Relaxed structures from a DFT study of H at the coincidence interface of Cu(111) with Al-terminated wurtzite AlN(0001)

They can include metastable forms and reference structures, such as a clean host or a free molecule. Learned potentials proposed many of the starting structures, and made any amorphous part.

A periodic cell (Al36Cu91HN36), relaxed in r2SCAN with the first 31 atoms held:
164
Lattice="8.849 2.1896 0 -6.3207 6.5687 0 0 0 24.834" pbc="T T T"
Al -0.415 1.695 21.163
Al 2.532 2.424 21.188
Al 5.483 3.158 21.188
Al -2.521 3.887 21.188
Al 0.422 4.62 21.188
Al 3.372 5.347 21.188
Al -4.635 6.074 21.163
Al -1.684 6.802 21.188
Al 1.267 7.54 21.163
N 2.532 8.752 21.696
N -2.098 2.185 21.773
N 0.848 2.913 21.769
N 1.684 5.836 21.773
N 4.638 6.561 21.769
N -3.369 7.286 21.773
N -0.419 8.024 21.769
N 3.796 3.643 21.854
N -1.261 5.103 21.875
Cu 6.308 2.039 23.657
Cu -1.423 2.164 23.677
Cu 3.806 2.225 23.672
Cu 1.15 2.269 23.657
Cu 2.563 4.343 23.672
Cu 5.019 4.361 23.672
Cu 1.365 6.432 23.677
Cu 3.929 6.621 23.657
Cu -3.725 6.712 23.677
Cu 2.532 8.752 23.653
Cu -0.07 4.348 23.751
Cu -2.51 4.449 23.751
Cu -1.202 6.512 23.751
Cu -0.003 1.446 0.855
Cu 5.057 1.438 0.899
Cu 2.517 1.482 0.883
Cu -1.257 3.612 0.935
Cu 3.811 3.635 0.905
Cu 6.325 3.591 0.882
Cu 1.284 3.655 0.898
Cu -5.027 5.844 0.855
Cu -2.523 5.845 0.936
Cu 0.043 5.827 0.934
Cu 2.593 5.833 0.879
Cu 5.091 5.814 0.898
Cu 1.294 7.995 0.855
Cu 1.294 0.703 2.945
Cu 7.619 2.891 2.946
Cu 2.563 7.275 2.947
Cu -2.499 2.885 2.97
Cu 0.036 2.89 2.964
Cu 2.558 2.896 2.965
Cu 5.087 2.893 2.963
Cu -3.764 5.079 2.967
Cu -1.231 5.082 2.98
Cu 1.305 5.085 2.969
Cu 3.826 5.083 2.964
Cu -2.501 7.28 2.971
Cu 0.032 7.279 2.964
Cu 1.308 2.15 5.018
Cu -1.222 2.156 5.022
Cu 3.839 2.156 5.021
Cu 6.365 2.158 5.017
Cu -2.485 4.343 5.036
Cu 0.044 4.339 5.033
Cu 2.57 4.339 5.025
Cu 5.097 4.345 5.024
Cu -6.275 6.534 5.007
Cu -3.745 6.534 5.019
Cu -1.219 6.533 5.033
Cu 1.305 6.53 5.017
Cu 3.834 6.531 5.021
Cu 0.051 1.417 7.077
Cu 2.59 1.418 7.075
Cu 5.112 1.418 7.083
Cu -1.212 3.604 7.111
Cu 1.319 3.597 7.091
Cu 3.846 3.604 7.082
Cu 6.37 3.61 7.082
Cu -4.995 5.793 7.069
Cu -2.47 5.793 7.102
Cu 0.052 5.785 7.096
Cu 2.579 5.787 7.075
Cu 5.111 5.79 7.094
Cu 1.317 7.982 7.062
Cu 1.343 0.678 9.107
Cu 2.601 2.864 9.145
Cu 5.114 2.874 9.141
Cu 7.645 2.873 9.113
Cu -3.726 5.042 9.15
Cu 1.325 5.041 9.149
Cu 3.846 5.044 9.139
Cu -2.461 7.247 9.149
Cu 0.06 7.247 9.13
Cu 2.593 7.239 9.095
Cu -2.468 2.864 9.173
Cu 0.074 2.869 9.161
Cu -1.201 5.048 9.193
Cu -6.237 6.501 11.118
Cu -1.163 2.135 11.234
Cu 1.342 2.106 11.217
Cu 6.474 2.175 11.182
Cu -3.736 6.489 11.211
Cu 1.367 6.49 11.159
Cu 3.851 6.513 11.184
Cu 3.829 2.141 11.254
Cu -2.466 4.309 11.324
Cu 0.087 4.313 11.325
Cu 2.597 4.31 11.272
Cu 5.124 4.351 11.267
Cu -1.192 6.454 11.254
H 5.259 1.454 12.016
Al 2.928 0.743 13.601
Al 8.829 2.195 13.6
Al 0.813 2.921 13.588
Al 3.77 3.658 13.575
Al -4.218 4.39 13.592
Al 6.708 4.389 13.585
Al -1.277 5.109 13.594
Al 1.682 5.813 13.579
Al 5.883 1.457 13.741
N -0.451 1.705 14.246
N 2.508 2.442 14.249
N 3.365 5.359 14.247
N -4.653 6.089 14.246
N 1.26 7.525 14.247
N 5.454 3.174 14.261
N -2.542 3.899 14.253
N 0.405 4.622 14.253
N -1.713 6.804 14.271
Al 3.362 5.351 16.148
Al -0.436 1.704 16.152
Al 2.516 2.434 16.151
Al 5.463 3.174 16.164
Al -2.539 3.893 16.154
Al 0.411 4.618 16.153
Al -4.645 6.082 16.153
Al -1.704 6.803 16.169
Al 1.263 7.532 16.163
N 2.938 0.732 16.771
N 5.889 1.46 16.755
N 8.839 2.189 16.759
N 0.833 2.917 16.767
N 3.778 3.65 16.769
N 6.73 4.383 16.771
N -1.272 5.104 16.773
N 1.677 5.83 16.769
N 4.625 6.566 16.767
Al 5.893 1.458 18.666
Al 0.841 2.917 18.669
Al 3.787 3.647 18.664
Al 6.738 4.38 18.671
Al -1.267 5.104 18.667
Al 1.68 5.831 18.67
Al 4.631 6.563 18.669
Al -3.374 7.295 18.671
Al 2.525 8.755 18.664
N -0.425 1.704 19.26
N 2.53 2.432 19.285
N 5.469 3.163 19.282
N -2.529 3.894 19.288
N 0.413 4.618 19.287
N 3.367 5.343 19.285
N -4.635 6.077 19.26
N -1.686 6.804 19.284
N 1.257 7.535 19.257

A periodic cell (Al36Cu91HN36), relaxed in r2SCAN with the first 31 atoms held:
164
Lattice="8.849 2.1896 0 -6.3207 6.5687 0 0 0 24.834" pbc="T T T"
Al -0.415 1.695 21.163
Al 2.532 2.424 21.188
Al 5.483 3.158 21.188
Al -2.521 3.887 21.188
Al 0.422 4.62 21.188
Al 3.372 5.347 21.188
Al -4.635 6.074 21.163
Al -1.684 6.802 21.188
Al 1.267 7.54 21.163
N 2.532 8.752 21.696
N -2.098 2.185 21.773
N 0.848 2.913 21.769
N 1.684 5.836 21.773
N 4.638 6.561 21.769
N -3.369 7.286 21.773
N -0.419 8.024 21.769
N 3.796 3.643 21.854
N -1.261 5.103 21.875
Cu 6.308 2.039 23.657
Cu -1.423 2.164 23.677
Cu 3.806 2.225 23.672
Cu 1.15 2.269 23.657
Cu 2.563 4.343 23.672
Cu 5.019 4.361 23.672
Cu 1.365 6.432 23.677
Cu 3.929 6.621 23.657
Cu -3.725 6.712 23.677
Cu 2.532 8.752 23.653
Cu -0.07 4.348 23.751
Cu -2.51 4.449 23.751
Cu -1.202 6.512 23.751
Cu -0.031 1.447 0.854
Cu 5.028 1.439 0.899
Cu 2.489 1.483 0.882
Cu -1.284 3.615 0.934
Cu 3.784 3.637 0.905
Cu 6.297 3.592 0.88
Cu 1.258 3.656 0.899
Cu -5.056 5.845 0.856
Cu -2.552 5.848 0.934
Cu 0.016 5.827 0.936
Cu 2.565 5.834 0.881
Cu 5.064 5.815 0.899
Cu 1.267 7.997 0.855
Cu 1.24 0.706 2.946
Cu 7.566 2.892 2.946
Cu 2.509 7.277 2.946
Cu -2.551 2.887 2.971
Cu -0.016 2.891 2.965
Cu 2.506 2.898 2.965
Cu 5.035 2.896 2.962
Cu -3.818 5.082 2.967
Cu -1.286 5.085 2.978
Cu 1.252 5.086 2.971
Cu 3.773 5.086 2.964
Cu -2.556 7.282 2.972
Cu -0.022 7.28 2.964
Cu -1.3 2.158 5.021
Cu 1.232 2.153 5.021
Cu 3.761 2.161 5.022
Cu 6.286 2.161 5.016
Cu -2.565 4.348 5.036
Cu -0.037 4.343 5.027
Cu 2.494 4.342 5.025
Cu 5.018 4.35 5.024
Cu -3.824 6.537 5.024
Cu -1.3 6.537 5.034
Cu 1.227 6.532 5.017
Cu 3.754 6.536 5.02
Cu 2.496 8.725 5.006
Cu -0.05 1.417 7.072
Cu 2.491 1.421 7.082
Cu 5.006 1.422 7.083
Cu -1.318 3.609 7.104
Cu 1.214 3.606 7.084
Cu 3.745 3.609 7.087
Cu 6.264 3.613 7.08
Cu -5.1 5.793 7.076
Cu -2.573 5.798 7.113
Cu -0.051 5.787 7.092
Cu 2.478 5.79 7.077
Cu 5.005 5.798 7.094
Cu 1.216 7.984 7.059
Cu 1.22 0.679 9.108
Cu -0.055 2.867 9.139
Cu 2.465 2.878 9.136
Cu 4.983 2.875 9.148
Cu 7.516 2.869 9.108
Cu 3.724 5.051 9.146
Cu -0.072 7.248 9.118
Cu 2.459 7.241 9.106
Cu -2.597 2.874 9.16
Cu -3.856 5.045 9.163
Cu 1.199 5.05 9.151
Cu -1.323 5.053 9.197
Cu -2.586 7.256 9.171
Cu 2.478 8.703 11.115
Cu -1.322 2.124 11.192
Cu 1.19 2.109 11.194
Cu 6.258 2.196 11.177
Cu -3.875 6.5 11.234
Cu 1.216 6.492 11.177
Cu 3.7 6.513 11.217
Cu 3.687 2.153 11.252
Cu -2.611 4.307 11.327
Cu -0.072 4.287 11.294
Cu 2.44 4.319 11.283
Cu 4.981 4.337 11.269
Cu -1.387 6.479 11.279
H -0.1 7.352 12.026
Al 2.977 0.747 13.59
Al -2.109 2.192 13.584
Al 0.85 2.929 13.583
Al 3.804 3.649 13.565
Al -4.189 4.385 13.59
Al -1.258 5.098 13.595
Al 1.728 5.82 13.594
Al -6.289 6.575 13.611
Al -0.392 8.02 13.737
N -0.415 1.708 14.241
N 2.54 2.44 14.246
N 0.435 4.629 14.244
N -4.604 6.09 14.247
N 5.487 3.163 14.256
N -2.515 3.889 14.255
N 3.403 5.349 14.252
N -1.672 6.803 14.264
N 1.309 7.531 14.263
Al -0.41 1.705 16.15
Al 2.541 2.433 16.148
Al 0.434 4.62 16.149
Al 5.487 3.168 16.163
Al -2.518 3.89 16.155
Al 3.388 5.348 16.151
Al -4.616 6.083 16.154
Al -1.678 6.804 16.166
Al 1.293 7.534 16.168
N 2.964 0.733 16.771
N -2.097 2.19 16.769
N 0.856 2.919 16.764
N 3.803 3.647 16.769
N -4.201 4.377 16.769
N -1.251 5.103 16.769
N 1.701 5.828 16.77
N -6.303 6.572 16.762
N -0.407 8.026 16.757
Al -2.099 2.19 18.67
Al 0.854 2.917 18.667
Al 3.8 3.646 18.665
Al -4.205 4.373 18.67
Al -1.255 5.104 18.665
Al 1.693 5.83 18.67
Al -6.31 6.567 18.666
Al -3.36 7.296 18.671
Al -0.414 8.026 18.667
N -0.413 1.704 19.26
N 2.542 2.432 19.285
N 5.481 3.162 19.282
N -2.517 3.894 19.287
N 0.424 4.618 19.287
N 3.379 5.342 19.286
N -4.622 6.077 19.261
N -1.674 6.803 19.284
N 1.27 7.535 19.257

A periodic cell (Al36Cu91HN36), relaxed in r2SCAN with the first 31 atoms held:
164
Lattice="8.849 2.1896 0 -6.3207 6.5687 0 0 0 24.834" pbc="T T T"
Al -0.415 1.695 21.163
Al 2.532 2.424 21.188
Al 5.483 3.158 21.188
Al -2.521 3.887 21.188
Al 0.422 4.62 21.188
Al 3.372 5.347 21.188
Al -4.635 6.074 21.163
Al -1.684 6.802 21.188
Al 1.267 7.54 21.163
N 2.532 8.752 21.696
N -2.098 2.185 21.773
N 0.848 2.913 21.769
N 1.684 5.836 21.773
N 4.638 6.561 21.769
N -3.369 7.286 21.773
N -0.419 8.024 21.769
N 3.796 3.643 21.854
N -1.261 5.103 21.875
Cu 6.308 2.039 23.657
Cu -1.423 2.164 23.677
Cu 3.806 2.225 23.672
Cu 1.15 2.269 23.657
Cu 2.563 4.343 23.672
Cu 5.019 4.361 23.672
Cu 1.365 6.432 23.677
Cu 3.929 6.621 23.657
Cu -3.725 6.712 23.677
Cu 2.532 8.752 23.653
Cu -0.07 4.348 23.751
Cu -2.51 4.449 23.751
Cu -1.202 6.512 23.751
Cu -0.004 1.436 0.856
Cu 5.056 1.43 0.901
Cu 2.516 1.474 0.882
Cu -1.258 3.604 0.934
Cu 1.283 3.647 0.899
Cu 3.81 3.627 0.903
Cu 6.323 3.583 0.881
Cu -5.029 5.837 0.855
Cu -2.525 5.838 0.936
Cu 0.042 5.818 0.934
Cu 2.59 5.825 0.88
Cu 5.09 5.805 0.897
Cu 1.292 7.986 0.854
Cu 1.292 0.687 2.947
Cu 7.617 2.875 2.945
Cu 2.56 7.259 2.947
Cu -2.502 2.868 2.97
Cu 0.033 2.874 2.965
Cu 2.557 2.879 2.963
Cu 5.085 2.878 2.965
Cu -3.766 5.063 2.965
Cu -1.234 5.066 2.979
Cu 1.302 5.069 2.972
Cu 3.824 5.067 2.962
Cu -2.504 7.263 2.972
Cu 0.03 7.262 2.966
Cu -1.226 2.132 5.023
Cu 1.307 2.129 5.017
Cu 3.836 2.133 5.021
Cu 6.363 2.135 5.017
Cu -2.488 4.319 5.034
Cu 0.039 4.317 5.036
Cu 2.568 4.315 5.021
Cu 5.093 4.324 5.027
Cu -3.749 6.509 5.02
Cu -1.223 6.509 5.031
Cu 1.302 6.507 5.022
Cu 3.83 6.507 5.018
Cu 2.57 8.702 5.007
Cu 0.051 1.39 7.072
Cu 2.587 1.385 7.075
Cu 5.108 1.386 7.08
Cu -1.218 3.574 7.111
Cu 1.316 3.571 7.09
Cu 3.842 3.573 7.081
Cu 6.363 3.579 7.082
Cu -5.002 5.761 7.068
Cu -2.473 5.761 7.101
Cu 0.046 5.758 7.101
Cu 2.577 5.752 7.075
Cu 5.107 5.765 7.098
Cu 1.315 7.954 7.066
Cu 1.336 0.637 9.107
Cu 2.595 2.83 9.138
Cu 5.11 2.835 9.137
Cu 7.643 2.839 9.107
Cu 3.846 5.004 9.141
Cu -2.461 7.21 9.15
Cu 0.055 7.216 9.131
Cu 2.585 7.196 9.098
Cu -2.473 2.825 9.175
Cu 0.067 2.835 9.156
Cu -3.729 5.008 9.152
Cu -1.208 5.014 9.201
Cu 1.319 5.012 9.156
Cu 2.578 8.644 11.114
Cu -1.18 2.077 11.231
Cu 1.307 2.088 11.193
Cu 3.926 2.127 11.245
Cu 6.407 2.099 11.187
Cu -3.723 6.374 11.204
Cu 1.337 6.477 11.181
Cu 3.839 6.462 11.188
Cu -2.457 4.253 11.33
Cu 0.081 4.268 11.323
Cu 2.588 4.29 11.266
Cu 5.13 4.288 11.28
Cu -1.147 6.454 11.264
H 2.667 1.23 12.006
Al 5.886 1.461 13.581
Al 8.816 2.199 13.607
Al 0.816 2.937 13.595
Al 3.784 3.664 13.58
Al -4.213 4.398 13.586
Al 6.708 4.394 13.59
Al -1.271 5.113 13.581
Al 1.684 5.829 13.592
Al 2.933 0.751 13.748
N -0.446 1.715 14.246
N 5.462 3.163 14.249
N 3.372 5.367 14.246
N 1.247 7.536 14.242
N 2.507 2.466 14.272
N -2.539 3.909 14.254
N 0.407 4.633 14.254
N -4.662 6.092 14.257
N -1.691 6.815 14.253
Al 3.366 5.358 16.148
Al 1.253 7.542 16.15
Al -0.435 1.71 16.154
Al 2.516 2.454 16.168
Al 5.469 3.168 16.15
Al -2.537 3.899 16.153
Al 0.412 4.625 16.154
Al -4.652 6.081 16.168
Al -1.683 6.814 16.162
N 2.944 0.737 16.755
N 5.891 1.466 16.768
N 8.835 2.194 16.761
N 0.83 2.925 16.774
N 3.788 3.658 16.771
N 6.729 4.386 16.767
N -1.271 5.112 16.77
N 1.679 5.838 16.765
N 4.628 6.57 16.77
Al 2.95 0.73 18.666
Al 5.895 1.462 18.67
Al 8.843 2.189 18.665
Al 0.84 2.921 18.673
Al 3.791 3.651 18.665
Al 6.737 4.382 18.668
Al -1.267 5.108 18.666
Al 1.681 5.836 18.668
Al 4.633 6.565 18.671
N -0.426 1.706 19.261
N 2.532 2.434 19.282
N 5.471 3.166 19.286
N -2.527 3.897 19.287
N 0.413 4.623 19.288
N 3.367 5.346 19.286
N -4.634 6.081 19.256
N -1.686 6.807 19.284
N 1.258 7.537 19.26

A periodic cell (Al36Cu91HN36), relaxed in r2SCAN with the first 31 atoms held:
164
Lattice="8.849 2.1896 0 -6.3207 6.5687 0 0 0 24.834" pbc="T T T"
Al -0.415 1.695 21.163
Al 2.532 2.424 21.188
Al 5.483 3.158 21.188
Al -2.521 3.887 21.188
Al 0.422 4.62 21.188
Al 3.372 5.347 21.188
Al -4.635 6.074 21.163
Al -1.684 6.802 21.188
Al 1.267 7.54 21.163
N 2.532 8.752 21.696
N -2.098 2.185 21.773
N 0.848 2.913 21.769
N 1.684 5.836 21.773
N 4.638 6.561 21.769
N -3.369 7.286 21.773
N -0.419 8.024 21.769
N 3.796 3.643 21.854
N -1.261 5.103 21.875
Cu 6.308 2.039 23.657
Cu -1.423 2.164 23.677
Cu 3.806 2.225 23.672
Cu 1.15 2.269 23.657
Cu 2.563 4.343 23.672
Cu 5.019 4.361 23.672
Cu 1.365 6.432 23.677
Cu 3.929 6.621 23.657
Cu -3.725 6.712 23.677
Cu 2.532 8.752 23.653
Cu -0.07 4.348 23.751
Cu -2.51 4.449 23.751
Cu -1.202 6.512 23.751
Cu 5.055 1.446 0.9
Cu -0.006 1.454 0.856
Cu 2.514 1.49 0.882
Cu -1.258 3.622 0.938
Cu 3.808 3.643 0.905
Cu 6.322 3.6 0.884
Cu 1.282 3.663 0.9
Cu 0.04 5.835 0.935
Cu 2.59 5.842 0.881
Cu 5.088 5.821 0.9
Cu -5.029 5.853 0.855
Cu -2.525 5.853 0.938
Cu 1.29 8.004 0.856
Cu 1.289 0.719 2.949
Cu 7.614 2.908 2.947
Cu 2.557 7.292 2.946
Cu -2.504 2.901 2.974
Cu 0.032 2.907 2.97
Cu 2.555 2.911 2.966
Cu 5.082 2.909 2.966
Cu -3.769 5.095 2.966
Cu -1.236 5.099 2.984
Cu 1.3 5.101 2.972
Cu 3.821 5.098 2.966
Cu -2.506 7.296 2.974
Cu 0.027 7.295 2.967
Cu -1.23 2.181 5.027
Cu 1.304 2.175 5.023
Cu 3.832 2.178 5.03
Cu 6.358 2.184 5.018
Cu -2.492 4.369 5.039
Cu 0.037 4.365 5.041
Cu 2.562 4.361 5.024
Cu 5.09 4.368 5.029
Cu -6.284 6.559 5.009
Cu -3.752 6.556 5.02
Cu -1.225 6.558 5.039
Cu 1.298 6.556 5.023
Cu 3.825 6.554 5.018
Cu 0.044 1.449 7.08
Cu 2.58 1.442 7.083
Cu 5.108 1.448 7.091
Cu -1.222 3.638 7.117
Cu 1.309 3.63 7.1
Cu 3.835 3.635 7.085
Cu 6.361 3.641 7.089
Cu -5.005 5.824 7.063
Cu -2.476 5.823 7.108
Cu 0.045 5.82 7.113
Cu 2.57 5.812 7.074
Cu 5.099 5.823 7.093
Cu 1.304 8.016 7.067
Cu 1.328 0.707 9.117
Cu 2.592 2.894 9.143
Cu 5.097 2.914 9.143
Cu 7.633 2.91 9.123
Cu -3.737 5.085 9.144
Cu 3.836 5.08 9.144
Cu 2.577 7.273 9.082
Cu -2.481 2.902 9.173
Cu 0.062 2.91 9.164
Cu -1.211 5.09 9.213
Cu 1.32 5.084 9.17
Cu -2.457 7.288 9.153
Cu 0.051 7.289 9.158
Cu -6.259 6.576 11.126
Cu 1.334 2.14 11.209
Cu -1.184 2.175 11.227
Cu 6.367 2.207 11.194
Cu -3.693 6.544 11.184
Cu 1.309 6.543 11.205
Cu 3.87 6.531 11.168
Cu 3.859 2.163 11.278
Cu -2.474 4.35 11.323
Cu 2.572 4.322 11.26
Cu 0.069 4.359 11.333
Cu 5.107 4.37 11.28
Cu -1.184 6.561 11.32
H 2.639 7.371 12.036
Al 2.947 0.739 13.584
Al 0.817 2.911 13.588
Al 3.778 3.639 13.57
Al -4.205 4.372 13.599
Al 6.709 4.372 13.588
Al -1.276 5.099 13.596
Al 1.663 5.806 13.622
Al -0.44 8.011 13.59
Al 2.509 8.752 13.665
N 2.509 2.43 14.245
N 5.459 3.149 14.246
N 3.363 5.348 14.237
N -4.638 6.079 14.239
N -0.448 1.7 14.253
N -2.535 3.884 14.258
N 0.4 4.603 14.264
N -1.698 6.801 14.252
N 1.243 7.522 14.256
Al 2.519 2.426 16.147
Al 5.467 3.155 16.148
Al 3.363 5.343 16.145
Al -0.435 1.7 16.16
Al -2.536 3.885 16.157
Al 0.41 4.609 16.161
Al -4.636 6.076 16.151
Al -1.693 6.805 16.153
Al 1.249 7.529 16.16
N 0.837 2.909 16.771
N 3.783 3.642 16.762
N 6.728 4.372 16.77
N -1.273 5.102 16.771
N 1.678 5.825 16.765
N 4.626 6.559 16.763
N -3.376 7.294 16.765
N -0.434 8.023 16.77
N 2.521 8.749 16.752
Al 0.843 2.913 18.671
Al 3.789 3.643 18.66
Al 6.736 4.375 18.67
Al -1.268 5.103 18.666
Al 1.681 5.828 18.668
Al 4.631 6.559 18.667
Al -3.371 7.292 18.667
Al -0.428 8.024 18.67
Al 2.526 8.751 18.661
N -0.425 1.699 19.259
N 2.533 2.428 19.285
N 5.469 3.16 19.285
N -2.529 3.891 19.286
N 0.413 4.616 19.286
N 3.368 5.339 19.284
N -4.634 6.074 19.258
N -1.686 6.8 19.287
N 1.259 7.532 19.258

A periodic cell (Al36Cu91HN36), relaxed in r2SCAN with the first 31 atoms held:
164
Lattice="8.849 2.1896 0 -6.3207 6.5687 0 0 0 24.834" pbc="T T T"
Al -0.415 1.695 21.163
Al 2.532 2.424 21.188
Al 5.483 3.158 21.188
Al -2.521 3.887 21.188
Al 0.422 4.62 21.188
Al 3.372 5.347 21.188
Al -4.635 6.074 21.163
Al -1.684 6.802 21.188
Al 1.267 7.54 21.163
N 2.532 8.752 21.696
N -2.098 2.185 21.773
N 0.848 2.913 21.769
N 1.684 5.836 21.773
N 4.638 6.561 21.769
N -3.369 7.286 21.773
N -0.419 8.024 21.769
N 3.796 3.643 21.854
N -1.261 5.103 21.875
Cu 6.308 2.039 23.657
Cu -1.423 2.164 23.677
Cu 3.806 2.225 23.672
Cu 1.15 2.269 23.657
Cu 2.563 4.343 23.672
Cu 5.019 4.361 23.672
Cu 1.365 6.432 23.677
Cu 3.929 6.621 23.657
Cu -3.725 6.712 23.677
Cu 2.532 8.752 23.653
Cu -0.07 4.348 23.751
Cu -2.51 4.449 23.751
Cu -1.202 6.512 23.751
Cu -0.023 1.437 0.855
Cu 5.036 1.43 0.9
Cu 2.496 1.473 0.884
Cu -1.276 3.606 0.934
Cu 1.265 3.647 0.899
Cu 3.791 3.628 0.903
Cu 6.305 3.582 0.879
Cu -5.048 5.837 0.856
Cu -2.544 5.838 0.935
Cu 0.022 5.817 0.935
Cu 2.573 5.825 0.88
Cu 5.071 5.806 0.898
Cu 1.274 7.987 0.854
Cu 7.579 2.874 2.945
Cu 2.522 7.26 2.945
Cu 1.254 0.687 2.95
Cu -2.538 2.868 2.968
Cu -0.002 2.873 2.962
Cu 2.521 2.88 2.964
Cu 5.048 2.878 2.961
Cu -3.804 5.065 2.964
Cu -1.271 5.067 2.979
Cu 1.265 5.07 2.97
Cu 3.787 5.068 2.962
Cu -2.542 7.264 2.974
Cu -0.008 7.262 2.964
Cu -1.279 2.131 5.017
Cu 1.253 2.129 5.019
Cu 3.78 2.132 5.022
Cu 6.303 2.132 5.014
Cu -2.543 4.322 5.033
Cu -0.013 4.316 5.028
Cu 2.512 4.316 5.022
Cu 5.037 4.324 5.021
Cu -3.804 6.51 5.025
Cu -1.279 6.508 5.036
Cu 1.246 6.508 5.022
Cu 3.774 6.511 5.014
Cu 2.513 8.699 5.01
Cu -0.021 1.387 7.075
Cu 2.514 1.387 7.084
Cu 5.03 1.384 7.087
Cu -1.286 3.575 7.097
Cu 1.242 3.568 7.093
Cu 3.767 3.575 7.079
Cu 6.291 3.577 7.066
Cu -5.075 5.763 7.075
Cu -2.547 5.76 7.114
Cu -0.025 5.75 7.094
Cu 2.505 5.757 7.072
Cu 5.03 5.767 7.084
Cu 1.235 7.954 7.068
Cu 1.249 0.636 9.115
Cu -2.563 2.829 9.135
Cu 2.507 2.829 9.148
Cu 5.019 2.833 9.128
Cu 7.545 2.837 9.107
Cu 1.239 5.011 9.15
Cu 3.752 5.014 9.135
Cu -0.045 7.193 9.123
Cu 2.487 7.201 9.1
Cu -0.02 2.835 9.157
Cu -3.827 5.003 9.161
Cu -1.295 5.01 9.202
Cu -2.559 7.21 9.173
Cu 6.283 2.054 11.145
Cu 2.487 8.646 11.12
Cu -1.23 2.052 11.194
Cu 1.245 2.057 11.215
Cu 4.947 4.259 11.205
Cu -3.841 6.448 11.239
Cu 1.219 6.475 11.188
Cu 3.719 6.478 11.208
Cu 3.76 2.074 11.285
Cu -2.578 4.309 11.299
Cu -0.013 4.281 11.3
Cu 2.471 4.273 11.281
Cu -1.3 6.468 11.312
H 6.335 4.798 12.034
Al 0.011 0.015 13.603
Al 2.97 0.762 13.59
Al 0.853 2.94 13.581
Al 3.796 3.657 13.568
Al -4.198 4.418 13.6
Al -1.253 5.124 13.596
Al 1.709 5.833 13.585
Al -0.414 8.02 13.581
Al -2.109 2.205 13.759
N 3.397 5.367 14.242
N 1.278 7.545 14.237
N -0.406 1.718 14.259
N 2.534 2.453 14.252
N 5.477 3.155 14.253
N -2.523 3.925 14.277
N 0.43 4.633 14.251
N -4.621 6.113 14.251
N -1.676 6.821 14.255
Al 3.382 5.359 16.146
Al 1.272 7.544 16.147
Al -0.405 1.71 16.171
Al 2.537 2.442 16.151
Al 5.476 3.159 16.16
Al -2.525 3.915 16.174
Al 0.43 4.627 16.152
Al -4.624 6.095 16.156
Al -1.676 6.819 16.154
N 0.007 0.003 16.761
N 2.962 0.74 16.769
N 5.908 1.463 16.769
N -2.105 2.197 16.755
N 0.855 2.928 16.773
N 3.798 3.657 16.767
N -4.211 4.388 16.772
N -1.252 5.119 16.774
N 1.696 5.841 16.763
Al 5.904 1.46 18.67
Al -2.103 2.193 18.666
Al 0.853 2.923 18.673
Al 3.797 3.651 18.663
Al -4.211 4.379 18.673
Al -1.256 5.112 18.668
Al 1.69 5.837 18.666
Al -6.315 6.567 18.665
Al -3.361 7.3 18.67
N -0.417 1.708 19.257
N 2.541 2.436 19.286
N 5.479 3.167 19.282
N -2.519 3.897 19.283
N 0.423 4.624 19.287
N 3.375 5.346 19.285
N -4.625 6.082 19.261
N -1.677 6.808 19.288
N 1.267 7.538 19.26
